Relaxed crystal structures

Y5ScN6 (C2/m), relaxed in r2SCAN:
{"group": "C2/m", "cell": {"a": 5.923, "b": 10.26, "c": 5.92, "beta": 109.47}, "sites": [["Y", "2a", 0, 0, 0], ["Y", "4g", 0, 0.335, 0], ["Y", "4h", 0, 0.1669, 0.5], ["Sc", "2d", 0, 0.5, 0.5], ["N", "4i", 0.2568, 0, 0.7452], ["N", "8j", 0.2443, 0.3375, 0.7455]]}

Sc7In3N2 (Cmmm), relaxed in r2SCAN:
{"group": "Cmmm", "cell": {"a": 4.481, "b": 22.636, "c": 4.399}, "sites": [["Sc", "2a", 0, 0, 0], ["Sc", "4i", 0, 0.1975, 0], ["Sc", "4i", 0, 0.3988, 0], ["Sc", "4j", 0, 0.0967, 0.5], ["In", "2c", 0.5, 0, 0.5], ["In", "4j", 0, 0.3047, 0.5], ["N", "4i", 0, 0.0983, 0]]}

Sc7In3N2 (I4/mmm), relaxed in r2SCAN:
{"group": "I4/mmm", "cell": {"a": 4.415, "c": 23.93}, "sites": [["Sc", "2a", 0, 0, 0], ["Sc", "4e", 0, 0, 0.1922], ["Sc", "8g", 0, 0.5, 0.0947], ["In", "2b", 0, 0, 0.5], ["In", "4e", 0, 0, 0.3185], ["N", "4e", 0, 0, 0.0935]]}

YSc5N6 (C2/m), relaxed in r2SCAN:
{"group": "C2/m", "cell": {"a": 5.6, "b": 9.701, "c": 5.595, "beta": 109.46}, "sites": [["Y", "2a", 0, 0, 0], ["Sc", "2d", 0, 0.5, 0.5], ["Sc", "4g", 0, 0.3337, 0], ["Sc", "4h", 0, 0.1689, 0.5], ["N", "4i", 0.2582, 0, 0.7446], ["N", "8j", 0.2434, 0.3284, 0.7453]]}

Y4N3S (R-3m), relaxed in r2SCAN:
{"group": "R-3m", "cell": {"a": 3.54, "c": 35.736}, "sites": [["Y", "6c", 0, 0, 0.1141], ["Y", "6c", 0, 0, 0.3712], ["N", "3a", 0, 0, 0], ["N", "6c", 0, 0, 0.2529], ["S", "3b", 0, 0, 0.5]]}

YSc2N3 (P-3m1), relaxed in r2SCAN:
{"group": "P-3m1", "cell": {"a": 3.278, "c": 8.029}, "sites": [["Y", "1a", 0, 0, 0], ["Sc", "2d", "1/3", "2/3", 0.3404], ["N", "1b", 0, 0, 0.5], ["N", "2d", "1/3", "2/3", 0.8198]]}

YSc2N3 (C2/m), relaxed in r2SCAN:
{"group": "C2/m", "cell": {"a": 5.683, "b": 9.848, "c": 5.677, "beta": 109.45}, "sites": [["Sc", "2a", 0, 0, 0], ["Sc", "2d", 0, 0.5, 0.5], ["Y", "4g", 0, 0.3329, 0], ["Sc", "4h", 0, 0.1635, 0.5], ["N", "4i", 0.2371, 0, 0.7409], ["N", "8j", 0.2516, 0.3384, 0.7399]]}
